Relaxed structures from a DFT study of these cases:
- an O vacancy with added NH near the interface of amorphous HfO2 on amorphous InGa3Zn2O8
- an O vacancy near the interface of amorphous HfO2 on amorphous InGa3Zn2O8

They can include metastable forms and reference structures, such as a clean host or a free molecule. Learned potentials proposed many of the starting structures, and made any amorphous part.

A periodic cell (Ga30HHf40In10NO159Zn20), relaxed in r2SCAN:
261
Lattice="11 0 0 0 11 0 0 0 25.96" pbc="T T T"
O 6.326 8.373 0
Ga 0.885 4.834 0.2
O 0.641 1.315 0.351
Ga 1.827 9.336 0.547
O 4.531 5.735 0.733
O 4.294 10.979 0.652
O 0.587 8.002 0.797
O 10.284 5.814 0.947
O 3.47 8.452 0.908
Zn 4.772 1.88 0.989
In 9.731 2.441 1.082
O 7.695 9.958 1.33
Zn 7.283 0.851 1.728
O 1.845 5.495 1.685
O 7.184 5.86 1.72
Zn 7.089 7.965 1.794
In 9.782 9.82 1.833
O 1.024 10.347 1.915
Ga 1.393 1.285 2.113
O 6.226 2.606 2.136
Zn 5.725 4.562 2.111
Ga 4.508 9.769 2.093
O 3.151 2.015 2.163
Ga 0.51 6.758 2.272
O 9.05 7.775 2.326
O 0.582 3.028 2.357
O 9.335 0.866 2.466
O 8.886 3.713 2.548
Ga 8.891 5.597 2.545
In 3.469 6.766 2.458
Zn 2.639 3.827 2.695
O 5.237 8.074 2.855
O 5.762 0.049 2.989
O 1.698 7.853 3.161
O 4.236 4.901 3.369
O 3.327 10.161 3.457
Zn 7.564 2.839 3.643
O 10.584 5.784 3.557
Zn 4.042 0.998 3.699
Ga 1.486 9.665 3.719
Ga 0.159 4.054 3.873
O 1.15 0.752 4.038
O 10.293 9.646 3.979
O 8.169 6.046 4.302
In 10.06 0.793 4.511
O 1.89 4.273 4.54
In 9.058 7.947 4.487
Ga 6.738 10.655 4.483
Ga 5.456 7.878 4.71
O 7.103 8.888 4.681
O 7.988 1.007 4.927
O 3.468 6.912 4.856
O 10.221 2.955 5.008
O 6.555 3.585 5.049
Ga 3.448 5.063 5.145
O 3.65 1.975 5.241
Ga 7.207 5.178 5.572
O 1.61 9.356 5.582
O 5.883 6.43 5.72
O 5.85 0.241 5.979
In 1.877 1.232 5.997
Zn 5.029 2.911 6.135
Ga 2.754 8.056 6.09
O 4.565 8.709 6.32
O 9.733 7.903 6.444
O 10.789 0.337 6.555
Zn -0.001 9.332 6.685
Ga 7.413 1.146 6.785
Ga 10.407 3.399 6.783
O 4.025 4.536 6.82
Ga 4.73 10.387 7.123
O 10.536 5.159 7.2
O 1.037 2.663 7.274
O 7.938 5.149 7.291
O 3.026 0.04 7.392
Zn 5.637 7.244 7.408
O 9.05 2.331 7.547
O 6.239 2.357 7.537
Ga 9.089 6.607 7.586
O 2.024 7.468 7.672
O 8.287 10.74 7.718
Ga 9.863 0.66 8.202
Zn 0.935 5.897 8.162
O 7.382 7.641 8.2
O 0.406 9.81 8.639
O 5.739 10.379 8.643
Ga 4.191 4.683 8.731
In 7.624 3.567 8.761
Ga 7.428 9.418 8.818
O 4.516 6.708 8.874
Ga 2.184 10.366 8.892
Zn 1.81 2.629 8.952
O 10.213 6.87 9.146
Zn 5.403 1.577 9.212
O 3.761 2.894 9.174
Ga 2.824 7.437 9.414
O 5.956 4.656 9.503
O 2.371 5.505 9.513
O 3.433 9.211 9.598
O 7.231 1.808 9.828
O 1.931 0.8 9.965
O 9.911 1.004 10.031
Ga 10.718 8.676 9.965
O 8.933 9.215 10.025
In 6.262 6.623 10.186
O 8.875 4.112 10.477
O 6.394 8.808 10.497
Ga 9.578 5.85 10.589
O 1.325 7.852 10.602
O 1.195 3.215 10.676
Ga 4.853 9.923 10.672
O 4.775 0.75 10.838
Ga 8.25 0.948 10.996
Zn 0.494 0.395 11.134
O 8.129 6.756 11.155
In 3.232 2.048 11.276
Ga 1.866 4.926 11.283
O 0.038 5.412 11.591
Ga 7.964 8.688 11.616
O 3.465 4.081 11.751
O 10.987 9.586 11.838
In 10.411 3.187 11.855
O 5.079 6.656 11.92
O 7.975 10.529 12.153
Zn 7.727 3.823 12.262
O 4.506 9.474 12.431
Ga 1.044 8.088 12.508
O 7.927 1.935 12.564
Ga 4.696 5.053 12.618
O 10.726 1.276 12.686
O 2.066 6.368 12.829
O 2.503 0.998 12.928
O 6.085 3.992 13.108
Zn 9.802 10.537 13.115
Zn 5.646 8.105 13.184
O 1.018 3.655 13.319
H 8.855 5.371 13.276
O 7.559 8.167 13.333
O 10.521 7.378 13.411
N 9.248 4.442 13.494
Zn 3.287 10.311 13.566
Hf 0.247 5.488 13.825
Hf 7.138 0.864 14.126
O 1.99 8.683 14.066
Hf 1.215 1.853 14.24
O 4.22 5.228 14.463
Zn 8.944 7.569 14.526
Hf 3.115 6.968 14.698
O 8.715 10.705 14.718
O 5.354 1.883 14.862
O 4.897 7.899 14.97
O 0.429 0.091 15.238
O 10.466 2.479 15.227
Hf 5.587 3.913 15.153
O 1.64 5.691 15.318
O 6.034 10.472 15.283
O 7.965 2.118 15.437
O 3.096 10.623 15.483
O 2.433 2.569 15.637
O 7.181 4.989 15.647
O 10.122 5.757 15.608
Hf 9.08 3.981 15.722
Hf 9.655 0.862 16.073
O 7.997 7.834 16.16
Hf 1.419 9.546 16.177
Hf 4.632 0.601 16.327
Hf 6.169 8.732 16.405
O 2.609 7.712 16.583
O 10.921 8.059 16.682
Hf 0.688 6.174 17.043
O 5.289 3.942 17.141
O 0.127 3.967 17.123
Hf 1.964 3.091 17.444
O 10.09 10.36 17.482
O 5.467 7.179 17.593
O 4.794 9.77 17.625
O 6.062 1.157 17.696
O 8.502 4.29 17.654
Hf 6.851 5.578 17.787
Hf 9.118 8.475 17.788
O 3.564 1.778 17.932
O 9.468 1.824 17.891
O 2.127 10.047 17.921
O 2.294 5.011 18.016
O 7.422 9.626 17.957
Hf 3.63 8.108 18.397
O 1.039 1.645 18.558
O 8.222 6.816 18.694
Hf 5.342 2.79 18.849
Hf 10.063 3.619 18.869
O 10.764 5.758 18.879
O 1.66 7.567 19.038
Hf 10.207 0.43 19.205
Hf 6.572 10.992 19.322
Hf 2.738 0.421 19.373
O 6.142 4.722 19.449
O 10.13 8.413 19.573
O 3.853 6.497 19.706
O 7.015 2.08 19.852
Hf 1.803 5.676 19.936
O 4.719 0.919 20.033
O 3.405 9.438 20.059
O 8.491 10.798 20.138
O 0.85 3.854 20.188
O 8.882 4.502 20.241
O 0.841 10.744 20.229
O 4.208 3.429 20.429
Hf 9.464 6.468 20.432
O 9.933 2.079 20.454
Hf 0.927 8.752 20.575
O 6.23 9.761 20.979
O 2.41 1.588 21.116
Hf 4.761 5.322 21.168
Hf 7.655 3.282 21.326
O 0.408 6.751 21.293
O 8.098 7.676 21.334
Hf 0.613 2.316 21.515
O 2.678 5.569 21.756
Hf 8.187 9.616 21.839
Hf 4.429 9.03 21.862
Hf 4.246 2.001 22.016
O 6.647 4.899 22.001
O 5.34 7.173 22.026
O 10.329 9.443 21.976
O 2.33 8.41 22.119
O 9.139 5.666 22.444
O 6.253 2.136 22.514
O 4.247 10.947 22.52
O 4.264 3.966 22.903
O 8.719 2.811 22.973
Hf 7.269 6.665 22.952
O 0.489 3.497 23.101
Hf 1.665 6.744 23.092
O 0.471 0.936 23.209
O 7.273 8.692 23.514
O 8.733 10.754 23.515
Hf 10.729 10.154 23.784
Hf 9.659 4.395 23.904
O 3.187 1.702 24.015
O 0.364 8.19 23.977
O 4.309 8.907 24.014
Hf 7.118 2.186 24.419
O 3.137 6.353 24.406
O 0.339 5.777 24.515
O 5.827 5.949 24.475
Hf 3.94 10.844 24.553
O 6.087 0.291 24.676
Hf 1.284 2.186 24.652
O 8.528 6.496 24.718
Hf 4.167 4.474 24.791
O 1.924 10.268 24.937
O 8.053 3.895 25.112
Hf 7.528 9.963 25.163
O 5.435 2.985 25.4
Hf 10.218 7.344 25.403
Hf 4.668 7.444 25.368
O 10.697 3.482 25.519
O 2.35 3.818 25.469
O 9.64 9.4 25.535
Zn 7.22 5.464 25.827
O 8.219 1.242 25.884

A periodic cell (Ga30HHf40In10NO159Zn20), relaxed in r2SCAN:
261
Lattice="11 0 0 0 11 0 0 0 25.96" pbc="T T T"
O 6.307 8.345 0.002
Ga 0.86 4.832 0.204
O 0.627 1.32 0.369
Ga 1.809 9.334 0.549
O 4.518 5.719 0.725
O 4.273 10.977 0.663
O 0.544 8.019 0.812
O 3.454 8.44 0.902
Zn 4.758 1.878 0.989
O 10.258 5.814 0.961
In 9.726 2.429 1.091
O 7.666 9.954 1.327
Zn 7.264 0.846 1.713
O 1.825 5.494 1.689
O 7.172 5.849 1.709
Zn 7.069 7.955 1.795
In 9.765 9.812 1.826
O 1.026 10.348 1.929
Ga 1.391 1.281 2.123
O 6.209 2.608 2.141
Zn 5.704 4.561 2.088
Ga 4.49 9.762 2.094
O 3.146 2.015 2.179
Ga 0.498 6.762 2.277
O 9.027 7.777 2.322
O 0.58 3.025 2.376
O 9.326 0.852 2.469
Ga 8.884 5.59 2.528
In 3.457 6.758 2.45
O 8.882 3.705 2.559
Zn 2.626 3.827 2.708
O 5.218 8.067 2.859
O 5.747 0.049 2.987
O 1.698 7.847 3.159
O 4.228 4.904 3.379
O 3.327 10.148 3.477
Zn 7.544 2.837 3.633
O 10.574 5.788 3.566
Zn 4.03 0.993 3.71
Ga 1.484 9.655 3.729
Ga 0.154 4.059 3.883
O 10.289 9.634 3.978
O 1.156 0.746 4.057
O 8.153 6.049 4.279
In 10.063 0.788 4.502
In 9.045 7.945 4.482
Ga 6.725 10.642 4.47
O 1.886 4.268 4.564
Ga 5.425 7.879 4.715
O 7.083 8.877 4.687
O 7.987 0.982 4.922
O 3.449 6.908 4.883
O 10.228 2.952 5.023
O 6.574 3.557 5.084
Ga 3.446 5.061 5.165
O 3.652 1.96 5.266
Ga 7.189 5.187 5.536
O 1.603 9.332 5.595
O 5.86 6.423 5.71
O 5.842 0.231 5.975
In 1.876 1.225 6.023
Ga 2.742 8.039 6.132
Zn 5.029 2.904 6.151
O 9.71 7.904 6.449
O 4.559 8.694 6.35
O 10.782 0.318 6.541
Zn -0.001 9.31 6.691
Ga 7.412 1.119 6.76
Ga 10.423 3.393 6.794
O 4.043 4.526 6.844
Ga 4.723 10.381 7.131
O 1.026 2.636 7.319
O 10.506 5.147 7.258
O 7.9 5.198 7.263
O 3.015 0.019 7.411
Zn 5.623 7.215 7.411
O 9.045 2.312 7.532
O 6.257 2.332 7.561
Ga 9.079 6.625 7.611
O 2.018 7.459 7.719
O 8.269 10.746 7.749
Ga 9.88 0.624 8.181
Zn 0.894 5.908 8.236
O 7.352 7.646 8.229
In 7.66 3.605 8.647
O 0.387 9.824 8.649
O 5.743 10.431 8.645
Ga 4.155 4.669 8.774
O 4.507 6.651 8.884
Ga 7.41 9.422 8.851
Ga 2.181 10.346 8.921
Zn 1.712 2.649 9.043
Zn 5.379 1.567 9.181
O 3.712 2.892 9.2
O 10.183 6.897 9.177
Ga 2.818 7.411 9.472
O 5.97 4.608 9.608
O 2.324 5.48 9.57
O 3.454 9.196 9.61
O 1.929 0.793 9.985
O 9.87 0.983 9.998
O 7.148 2.009 10.016
Ga 10.706 8.699 10.003
O 8.916 9.26 10.071
In 6.256 6.646 10.202
O 8.828 4.15 10.404
O 6.39 8.852 10.509
Ga 9.527 5.857 10.626
O 1.329 7.887 10.619
O 1.005 3.167 10.749
Ga 4.84 9.939 10.709
O 4.791 0.774 10.827
Ga 8.283 0.939 10.99
Zn 0.461 0.478 11.139
O 8.1 6.814 11.168
In 3.231 2.03 11.294
Ga 1.726 4.828 11.332
Zn 7.031 3.438 11.449
O 10.985 5.492 11.648
Ga 7.947 8.72 11.661
O 3.388 4.076 11.765
O 4.955 6.786 11.846
O 0.003 9.619 11.836
In 10.121 3.203 12.076
O 7.934 10.59 12.204
O 8.062 2.068 12.498
Ga 4.589 5.172 12.531
Ga 1.069 8.128 12.539
O 4.557 9.556 12.477
O 10.723 1.26 12.729
O 2.535 0.989 12.948
O 6.126 4.223 12.869
O 2.06 6.431 12.879
Zn 5.63 8.128 13.211
Zn 9.894 10.473 13.202
H 8.506 4.978 13.296
O 0.999 3.716 13.359
O 7.545 8.197 13.377
O 10.527 7.492 13.484
N 9.323 4.463 13.628
Zn 3.377 10.348 13.682
Hf 0.202 5.59 13.857
Hf 7.206 0.833 14.062
O 2.039 8.75 14.104
Hf 1.217 1.887 14.186
O 5.442 1.969 14.414
O 4.27 5.311 14.399
Zn 8.871 7.478 14.585
Hf 3.126 7.012 14.729
O 8.755 10.646 14.747
Hf 5.679 3.963 14.924
O 4.874 8.024 14.99
O 0.466 0.086 15.214
O 10.551 2.458 15.301
O 6 10.669 15.334
O 8.023 2.1 15.391
O 1.648 5.72 15.356
O 2.551 2.406 15.614
O 3.228 10.693 15.6
O 7.183 4.984 15.663
O 10.104 5.856 15.669
Hf 9.17 3.96 15.753
Hf 9.677 0.846 16.086
Hf 4.565 1.141 16.12
Hf 1.497 9.607 16.186
O 7.885 7.764 16.25
Hf 6.122 8.911 16.468
O 2.629 7.741 16.62
O 4.974 3.338 16.678
O 10.947 8.127 16.677
O 0.113 4.027 17.093
Hf 0.704 6.241 17.064
Hf 1.936 3.091 17.378
O 5.429 7.206 17.519
O 10.166 10.412 17.507
O 5.927 1.127 17.632
O 8.565 4.391 17.636
Hf 7.014 5.819 17.644
Hf 9.173 8.543 17.759
O 7.529 9.768 17.84
O 9.416 1.857 17.882
O 3.457 1.808 18.006
O 4.966 9.668 18.041
O 2.135 10.078 17.96
O 2.288 4.964 18.06
Hf 3.66 8.089 18.441
O 0.956 1.766 18.582
Hf 5.309 2.82 18.73
O 8.271 6.928 18.731
Hf 10.061 3.653 18.865
O 6.042 4.723 18.95
O 10.765 5.781 18.89
O 1.644 7.556 19.034
Hf 10.103 0.465 19.237
Hf 6.427 10.931 19.247
Hf 2.686 0.458 19.391
O 10.15 8.473 19.556
O 3.841 6.506 19.743
O 6.944 2.092 19.781
Hf 1.764 5.678 19.949
O 4.659 0.919 20.049
O 3.243 9.441 20.143
O 8.395 10.798 20.128
O 8.829 4.539 20.204
O 0.754 3.909 20.279
O 0.767 10.828 20.251
O 4.299 3.462 20.412
Hf 9.472 6.489 20.444
O 9.825 2.124 20.481
Hf 0.958 8.803 20.558
O 6.163 9.735 20.972
O 2.383 1.669 21.133
Hf 4.688 5.331 21.214
Hf 7.678 3.213 21.271
O 0.397 6.8 21.296
O 8.08 7.682 21.327
Hf 0.557 2.312 21.525
O 6.637 4.903 21.818
O 2.636 5.569 21.777
Hf 8.129 9.624 21.821
Hf 4.378 9.041 21.882
Hf 4.251 2.005 21.976
O 10.286 9.463 21.967
O 5.302 7.172 22.053
O 2.285 8.428 22.186
O 9.122 5.66 22.438
O 6.257 2.137 22.5
O 4.218 10.962 22.528
O 4.251 3.969 22.899
Hf 7.239 6.65 22.918
O 8.71 2.8 22.972
O 0.469 3.486 23.121
Hf 1.619 6.759 23.107
O 0.435 0.933 23.221
O 7.238 8.67 23.506
O 8.675 10.756 23.511
Hf 10.673 10.154 23.77
Hf 9.636 4.389 23.9
O 3.169 1.715 24.035
O 0.309 8.192 23.988
O 4.29 8.921 24.026
Hf 7.113 2.178 24.409
O 5.803 5.926 24.447
O 3.107 6.347 24.41
O 0.306 5.782 24.532
Hf 3.914 10.862 24.562
O 6.066 0.291 24.686
Hf 1.265 2.179 24.657
O 8.498 6.499 24.703
Hf 4.14 4.455 24.794
O 1.909 10.273 24.947
O 8.016 3.904 25.086
Hf 7.489 9.938 25.155
Hf 4.644 7.434 25.346
O 5.419 2.978 25.401
Hf 10.174 7.344 25.414
O 10.668 3.484 25.529
O 2.324 3.817 25.481
O 9.594 9.401 25.534
Zn 7.19 5.471 25.812
O 8.208 1.257 25.893

A periodic cell (Ga30HHf40In10NO159Zn20, charge +1, net moment 1 μB), relaxed in r2SCAN:
261
Lattice="11 0 0 0 11 0 0 0 25.96" pbc="T T T"
O 6.305 8.409 0.006
Ga 0.91 4.837 0.187
O 0.683 1.33 0.376
Ga 1.838 9.364 0.551
O 4.548 5.739 0.742
O 4.307 10.986 0.659
O 10.316 5.828 0.935
O 0.524 8.092 0.854
O 3.467 8.457 0.909
Zn 4.81 1.88 0.994
In 9.789 2.439 1.097
O 7.746 9.958 1.308
Zn 7.332 0.846 1.715
O 1.865 5.51 1.674
O 7.207 5.856 1.708
Zn 7.107 7.969 1.775
In 9.832 9.796 1.818
O 1.089 10.375 1.945
Ga 1.446 1.293 2.132
O 6.257 2.617 2.14
Zn 5.738 4.57 2.075
Ga 4.527 9.771 2.093
O 3.197 2.028 2.183
Ga 0.541 6.773 2.27
O 9.046 7.766 2.338
O 0.629 3.035 2.375
O 9.378 0.853 2.463
O 8.934 3.725 2.55
Ga 8.92 5.614 2.531
In 3.498 6.762 2.463
Zn 2.667 3.84 2.707
O 5.254 8.075 2.857
O 5.804 0.051 2.973
O 1.744 7.852 3.161
O 4.271 4.901 3.386
O 3.382 10.16 3.494
Zn 7.587 2.866 3.621
O 10.616 5.799 3.555
Zn 4.091 1.007 3.706
Ga 1.539 9.661 3.732
Ga 0.187 4.069 3.878
O 10.33 9.633 3.979
O 1.194 0.756 4.065
O 8.201 6.04 4.297
In 10.1 0.789 4.495
In 9.073 7.949 4.486
Ga 6.764 10.643 4.468
O 1.92 4.272 4.568
Ga 5.46 7.881 4.713
O 7.113 8.879 4.7
O 8.03 0.973 4.927
O 3.486 6.902 4.885
O 10.258 2.96 5.016
O 6.639 3.541 5.109
Ga 3.487 5.053 5.168
O 3.703 1.98 5.258
Ga 7.222 5.187 5.544
O 1.633 9.329 5.598
O 5.893 6.423 5.71
O 5.876 0.233 5.974
In 1.919 1.254 6
Ga 2.771 8.033 6.124
Zn 5.078 2.905 6.158
O 4.587 8.691 6.359
O 9.731 7.909 6.458
O 10.813 0.329 6.551
Zn 0.013 9.325 6.666
Ga 7.445 1.127 6.752
Ga 10.45 3.399 6.784
O 4.09 4.526 6.855
Ga 4.747 10.386 7.118
O 1.069 2.664 7.291
O 10.511 5.146 7.278
O 7.902 5.212 7.29
O 3.039 0.032 7.393
Zn 5.653 7.213 7.411
O 9.079 2.323 7.541
O 6.291 2.323 7.581
Ga 9.089 6.635 7.616
O 2.044 7.443 7.711
O 8.287 10.766 7.772
Ga 9.908 0.634 8.186
Zn 0.923 5.899 8.214
O 7.373 7.661 8.241
In 7.686 3.6 8.647
O 0.389 9.81 8.65
O 5.744 10.439 8.656
Ga 4.208 4.659 8.78
Ga 7.416 9.437 8.85
O 4.548 6.639 8.898
Ga 2.188 10.331 8.876
Zn 1.799 2.621 8.988
Zn 5.412 1.543 9.205
O 3.774 2.88 9.201
O 10.189 6.902 9.192
Ga 2.839 7.403 9.454
O 2.365 5.482 9.564
O 3.455 9.184 9.582
O 6.016 4.59 9.667
O 1.954 0.765 9.96
O 9.923 1.023 10.011
O 7.169 2.012 10.046
Ga 10.7 8.68 9.99
O 8.916 9.297 10.084
In 6.276 6.643 10.221
O 8.858 4.14 10.412
O 6.382 8.842 10.515
Ga 9.536 5.861 10.636
O 1.327 7.849 10.619
O 1.152 3.162 10.711
Ga 4.831 9.931 10.694
O 4.815 0.763 10.875
Ga 8.331 0.968 10.998
Zn 0.524 0.384 11.137
O 8.122 6.824 11.186
In 3.227 2.021 11.287
Ga 1.822 4.86 11.317
Zn 7.037 3.446 11.45
O 10.978 5.345 11.628
Ga 7.941 8.757 11.652
O 3.45 4.046 11.795
O 10.974 9.567 11.848
In 10.273 3.14 11.874
O 5.037 6.666 11.917
O 7.882 10.653 12.199
O 4.465 9.446 12.426
O 8.197 2.143 12.52
Ga 1.036 8.056 12.518
Ga 4.688 5.054 12.622
O 10.759 1.228 12.685
O 2.041 6.318 12.84
O 2.517 0.959 12.923
O 6.174 4.045 13.013
Zn 5.629 8.104 13.182
Zn 9.876 10.505 13.173
O 0.941 3.615 13.322
H 8.279 4.655 13.337
O 10.503 7.342 13.403
O 7.542 8.242 13.362
Zn 3.284 10.28 13.593
N 9.201 4.351 13.661
Hf 0.245 5.461 13.834
Hf 7.2 0.878 14.079
O 1.992 8.644 14.072
Hf 1.222 1.811 14.225
O 4.286 5.228 14.468
Zn 8.9 7.467 14.504
Hf 3.126 6.947 14.709
O 8.726 10.689 14.704
O 5.416 1.909 14.786
O 4.891 7.918 14.97
Hf 5.691 3.924 15.124
O 0.431 0.02 15.183
O 6.081 10.517 15.24
O 10.533 2.415 15.292
O 1.639 5.664 15.319
O 8.014 2.102 15.429
O 3.113 10.613 15.499
O 2.464 2.535 15.604
O 10.104 5.715 15.579
O 7.267 4.982 15.677
Hf 9.154 3.897 15.884
Hf 9.681 0.806 16.082
O 7.998 7.8 16.161
Hf 1.426 9.517 16.189
Hf 4.661 0.641 16.278
Hf 6.19 8.759 16.382
O 2.619 7.685 16.583
O 10.93 8.02 16.677
O 5.319 3.937 17.089
O 0.103 3.972 17.131
Hf 0.71 6.157 17.063
Hf 1.97 3.064 17.404
O 10.168 10.331 17.47
O 5.492 7.21 17.587
O 4.831 9.801 17.603
O 6.078 1.18 17.655
O 8.496 4.27 17.752
Hf 6.874 5.605 17.782
Hf 9.135 8.456 17.779
O 3.582 1.793 17.909
O 9.495 1.82 17.875
O 7.471 9.655 17.903
O 2.153 10.014 17.925
O 2.295 4.978 18.007
Hf 3.655 8.114 18.394
O 1.067 1.63 18.529
O 8.247 6.816 18.705
Hf 5.359 2.804 18.824
Hf 10.098 3.615 18.934
O 10.781 5.743 18.898
O 1.678 7.548 19.027
Hf 10.233 0.417 19.196
Hf 6.587 0.001 19.284
Hf 2.775 0.416 19.352
O 6.153 4.733 19.429
O 10.151 8.408 19.564
O 3.869 6.487 19.683
O 7.03 2.088 19.827
Hf 1.829 5.664 19.941
O 4.746 0.921 20
O 3.439 9.438 20.047
O 8.508 10.798 20.109
O 0.882 3.836 20.205
O 0.867 10.748 20.224
O 8.939 4.501 20.318
O 9.979 2.056 20.442
O 4.242 3.429 20.425
Hf 9.487 6.481 20.464
Hf 0.949 8.75 20.565
O 6.245 9.763 20.928
O 2.452 1.568 21.1
Hf 4.784 5.33 21.162
Hf 7.64 3.282 21.324
O 0.433 6.747 21.294
O 8.11 7.683 21.338
Hf 0.655 2.271 21.517
O 2.708 5.577 21.754
Hf 8.189 9.629 21.818
Hf 4.461 9.04 21.858
Hf 4.275 2.006 22.014
O 6.67 4.918 21.994
O 5.347 7.178 22.014
O 10.344 9.429 21.963
O 2.354 8.416 22.099
O 6.277 2.14 22.518
O 9.16 5.721 22.517
O 4.303 10.955 22.521
O 8.758 2.788 22.929
O 4.291 3.967 22.899
Hf 7.272 6.692 22.974
O 0.545 3.473 23.091
Hf 1.694 6.758 23.091
O 0.496 0.931 23.211
O 7.205 8.74 23.467
O 8.744 10.753 23.492
Hf 9.729 4.342 23.846
Hf 10.743 10.149 23.769
O 3.223 1.705 24.006
O 0.421 8.203 23.991
O 4.301 8.909 24.012
Hf 7.149 2.209 24.425
O 3.145 6.348 24.415
O 0.351 5.778 24.5
O 5.83 5.964 24.476
Hf 3.976 10.848 24.556
O 6.122 0.312 24.701
Hf 1.327 2.167 24.665
Hf 4.192 4.477 24.786
O 8.473 6.696 24.771
O 1.948 10.303 24.945
O 8.078 3.965 25.02
Hf 7.548 9.951 25.141
O 5.471 3.002 25.41
Hf 10.239 7.348 25.393
Hf 4.666 7.454 25.373
O 10.723 3.481 25.511
O 2.375 3.815 25.466
O 9.662 9.425 25.502
Zn 7.263 5.503 25.809
O 8.26 1.305 25.891
